Relaxed surfaces of LaGeSe3 (P21/c)

Miller indices refer to the conventional cell with roughly a = 7.1 Å, b = 8.0 Å, c = 11.7 Å, beta = 124.7°. A slab's termination, or an adsorbate's site, needn't be the most stable one. Unless it was free, the lattice is the bulk crystal's, which may come from another functional.

A (10-2) slab (8 Ge, 8 La and 24 Se atoms), relaxed in r2SCAN+rVV10:
40
Lattice="7.9566 0 0 0 12.0919 0 0 0 25.716" pbc="T T F"
Se 2.446 2.983 7.829
Se 1.533 9.029 7.829
La 2.828 0.03 8.883
Se 6.791 4.186 8.863
La 1.15 6.076 8.883
Se 5.144 10.232 8.863
Se 7.953 0.972 9.182
Se 3.982 7.018 9.182
Ge 3.311 3.358 9.95
Ge 4.972 5.077 10.003
Ge 0.668 9.404 9.95
Ge 6.963 11.123 10.003
Se 4.239 1.472 10.995
Se 7.696 7.518 10.995
Se 1.648 4.378 11.349
Se 2.33 10.424 11.349
La 7.117 2.53 11.661
La 4.818 8.576 11.661
Se 5.502 5.212 12.305
Se 6.433 11.258 12.305
Se 1.524 1.404 13.411
Se 2.454 7.45 13.411
La 3.139 4.086 14.055
La 0.839 10.132 14.055
Se 5.626 2.238 14.367
Se 6.308 8.284 14.367
Se 0.26 5.144 14.721
Se 3.718 11.19 14.721
Ge 0.994 1.539 15.713
Ge 2.984 7.585 15.713
Ge 7.289 3.258 15.766
Ge 4.646 9.304 15.766
Se 3.975 5.645 16.534
Se 0.004 11.691 16.534
La 5.128 0.54 16.833
La 6.807 6.586 16.833
Se 2.812 2.43 16.853
Se 1.166 8.476 16.853
Se 6.424 3.633 17.887
Se 5.511 9.679 17.887

A (100) slab (8 Ge, 8 La and 24 Se atoms), relaxed in r2SCAN+rVV10 with the first 16 atoms held:
40
Lattice="7.9566 0 0 0 11.6287 0 0 0 26.217" pbc="T T F"
Ge 7.152 2.127 11.083
Ge 4.783 7.941 11.083
La 2.993 3.994 11.447
La 0.986 9.808 11.447
Se 6.43 0.06 11.934
Se 5.504 5.874 11.934
Se 0.193 3.533 12.657
Se 3.785 9.347 12.657
Se 4.171 2.161 13.56
Se 7.764 7.976 13.56
Se 2.452 5.634 14.283
Se 1.526 11.449 14.283
La 6.971 1.7 14.77
La 4.964 7.515 14.77
Ge 3.173 3.567 15.134
Ge 0.805 9.381 15.134
Se 7.567 0.163 7.877
Se 4.368 5.977 7.877
Se 1.418 3.798 8.64
Se 2.56 9.613 8.64
Ge 0.674 1.668 9.272
Ge 3.304 7.482 9.272
La 6.952 5.577 9.354
La 4.983 11.391 9.354
Se 5.351 2.973 9.753
Se 6.584 8.787 9.753
Se 2.452 0.883 10.678
Se 1.526 6.697 10.678
Se 6.43 4.811 15.539
Se 5.505 10.626 15.539
Se 1.373 2.721 16.464
Se 2.605 8.536 16.464
La 2.974 0.117 16.863
Ge 4.653 4.026 16.945
La 1.005 5.931 16.863
Ge 7.282 9.841 16.945
Se 5.397 1.896 17.577
Se 6.538 7.71 17.577
Se 3.589 5.531 18.34
Se 0.389 11.345 18.34

A (011) slab (8 Ge, 8 La and 24 Se atoms), relaxed in r2SCAN+rVV10 with the first 18 atoms held:
40
Lattice="6.9491 0 0 -0.3953 12.4733 0 0 0 26.5041" pbc="T T F"
Se 2.437 9.02 11.004
La 0.183 11.38 10.954
Ge 0.569 7.614 11.232
Se 1.235 1.916 11.723
Se 4.682 3.489 11.76
Se 1.076 5.401 11.77
Se 4.353 11.883 12.068
La 3.855 6.401 12.472
Se 5.939 8.764 12.556
Se 1.01 11.538 13.948
La 3.49 1.428 14.032
Se 2.596 8.418 14.436
Se 6.268 2.428 14.734
Se 2.662 4.339 14.744
Se 6.109 5.912 14.781
Ge 6.776 0.214 15.272
Se 4.512 11.282 15.5
La -0.183 8.922 15.55
Se 1.023 6.541 7.641
La 3.109 8.691 8.243
Se 2.535 3.364 8.324
Se 5.885 9.8 8.46
Se 2.326 11.569 8.599
Se 6.281 0.818 8.776
Ge 6.473 7.605 9.067
Se 4.576 6.194 9.292
La -0.09 3.772 9.519
Ge 4.284 0.33 9.899
Ge 3.108 2.385 10.323
Ge 4.236 5.444 16.181
Ge 3.061 7.498 16.605
La 0.485 4.056 16.986
Se 2.768 1.634 17.212
Ge 0.871 0.224 17.437
Se 1.063 7.011 17.728
Se 4.623 8.733 17.905
Se 1.064 10.502 18.044
Se 4.809 4.465 18.18
La 3.84 11.611 18.261
Se 6.321 1.287 18.863

A (110) slab (12 Ge, 12 La and 36 Se atoms), relaxed in r2SCAN+rVV10:
60
Lattice="10.564 0 0 4.3112 10.8001 0 0 0 29.4866" pbc="T T F"
Se 13.677 9.093 8.018
Ge 7.635 2.948 8.237
Se 5.499 1.914 8.389
Se 2.766 4.767 8.473
Ge 12.864 7.023 8.855
Se 10.556 7.265 8.962
Se 9.363 1.623 9.337
La 11.187 10.268 9.536
Se 7.611 4.867 9.637
La 5.014 10.212 10.17
Se 8.23 9.491 10.323
La 10.625 4.472 10.437
Se 2.207 2.184 10.566
La 4.9 4.001 10.649
Ge 2.983 7.25 11.132
Se 5.367 7.293 11.052
Se 12.725 9.327 11.939
Se 6.308 1.444 12.002
Ge 8.819 10.733 12.21
Se 2.305 5.412 12.426
Se 9.221 6.599 12.459
Ge 2.585 1.229 12.699
Se 9.666 2.752 12.855
Se 5.134 10.513 13.117
Se 6.16 4.633 13.533
Ge 8.522 4.644 13.576
La 6.651 7.825 13.892
La 11.581 7.701 14.306
Se 9.174 9.679 14.291
Se 2.968 2.632 14.512
Se 3.927 7.007 14.975
La 5.877 1.938 15.181
Se 12.595 10.761 15.196
La 10.807 1.814 15.594
Ge 8.936 4.995 15.91
Se 11.299 5.007 15.953
Se 6.072 9.927 16.369
Se 7.793 6.887 16.632
Ge 4.31 8.41 16.787
Se 8.237 3.04 17.028
Se 4.59 4.227 17.061
Ge 12.95 9.706 17.276
Se 4.733 0.312 17.548
Se 11.15 8.196 17.485
Se 1.528 2.347 18.435
Ge 3.911 2.389 18.355
La 12.558 5.639 18.837
Se 4.687 7.455 18.92
La 6.834 5.167 19.05
Se 9.228 0.149 19.164
La 6.192 10.227 19.317
Se 9.848 4.772 19.85
La 10.582 10.171 19.95
Se 8.095 8.016 20.15
Se 6.903 2.374 20.524
Ge 4.595 2.616 20.631
Se 4.128 4.872 21.014
Se 11.959 7.725 21.097
Ge 9.823 6.691 21.25
Se 3.781 0.546 21.469

A (001) slab (8 Ge, 8 La and 24 Se atoms), relaxed in r2SCAN+rVV10:
40
Lattice="6.9491 0 0 0 7.9566 0 0 0 33.726" pbc="T T F"
Ge 3.672 7.487 7.686
Se 1.869 1.103 7.834
Se 2.603 5.34 7.928
Se 6.294 4.107 9.233
Se 5.005 0.248 9.556
La 3.509 2.923 9.728
La 0.8 6.941 9.743
Ge 6.812 3.182 11.314
Se 1.458 1.438 11.501
Se 2.919 5.481 11.575
Se 4.972 2.442 12.591
Ge 0.965 4.794 12.697
Se 6.33 6.551 12.658
Se 3.008 7.762 14.157
La 4.262 4.952 14.448
La 0.221 0.985 14.473
Se 1.445 3.8 14.753
Ge 3.5 0.809 16.203
Se 5.083 2.557 16.237
Se 6.505 6.424 16.301
Se 1.63 1.533 17.425
Se 3.052 5.399 17.489
Ge 4.634 7.148 17.523
Se 6.689 4.157 18.973
La 3.873 3.005 19.278
La 0.964 6.971 19.253
Se 5.127 0.195 19.569
Ge 0.221 3.163 21.029
Se 1.805 1.406 21.068
Se 3.162 5.515 21.135
Se 5.216 2.476 22.151
Se 6.677 6.518 22.225
Ge 1.322 4.775 22.412
La 0.386 1.015 23.984
La 4.626 5.033 23.998
Se 3.13 7.709 24.17
Se 1.841 3.85 24.493
Se 5.532 2.617 25.798
Se 6.265 6.854 25.892
Ge 4.463 0.47 26.04

A (012) slab (12 Ge, 12 La and 36 Se atoms), relaxed in r2SCAN+rVV10 with the first 24 atoms held:
60
Lattice="6.9491 0 0 -0.3953 18.5878 0 0 0 28.7089" pbc="T T F"
Se 2.596 12.378 11.932
Se 4.512 15.432 11.992
Se 2.832 0.039 12.605
Se 4.749 3.093 12.665
La -0.183 13.221 12.817
Se 6.109 10.126 13.084
Ge 0.569 17.375 13.284
Se 2.662 8.629 13.567
La 3.49 5.645 13.854
Se 6.334 0.309 14.155
Se 6.268 6.821 14.187
Ge 3.103 12.174 14.201
Ge 4.241 10.108 14.508
Se 1.076 15.462 14.522
Se 1.405 3.386 14.554
La 3.855 16.638 14.854
Se 4.682 13.654 15.142
Ge 6.776 4.908 15.425
Se 1.235 12.157 15.625
La 0.578 9.062 15.892
Se 2.991 0.602 16.044
Se 4.908 3.656 16.104
Se 2.832 6.851 16.717
Se 4.749 9.904 16.777
Se 2.535 5.934 7.857
Se 5.155 8.881 8.12
Ge -0.076 10.409 8.821
Se 6.306 3.406 9.111
La -0.078 6.515 9.121
Se 2.739 1.683 9.462
Se 5.878 18.521 9.944
Ge 3.134 5.367 10
Se 5.697 12.107 10.048
La 3.094 17.422 10.101
Ge 4.297 3.268 10.305
Se 1.167 8.974 10.306
Se 1.018 15.203 10.288
La 4.016 9.738 10.83
Se 4.681 6.768 11.177
Ge 6.44 16.659 11.266
Se 1.354 5.36 11.594
La 0.589 2.298 11.722
La 0.201 1.397 16.987
Se 5.991 16.922 17.115
Ge 0.904 5.624 17.443
Se 2.663 15.514 17.532
La 3.328 12.545 17.879
Ge 3.443 0.427 18.404
Se 6.326 7.08 18.421
Se 6.177 13.309 18.403
La 4.25 4.86 18.608
Se 1.647 10.176 18.661
Ge 4.211 16.916 18.709
Se 1.467 3.761 18.765
Se 5 2.012 19.247
Se 1.433 0.289 19.598
La 0.473 15.767 19.588
Ge 0.472 11.873 19.888
Se 2.189 13.401 20.589
Se 4.81 16.348 20.852
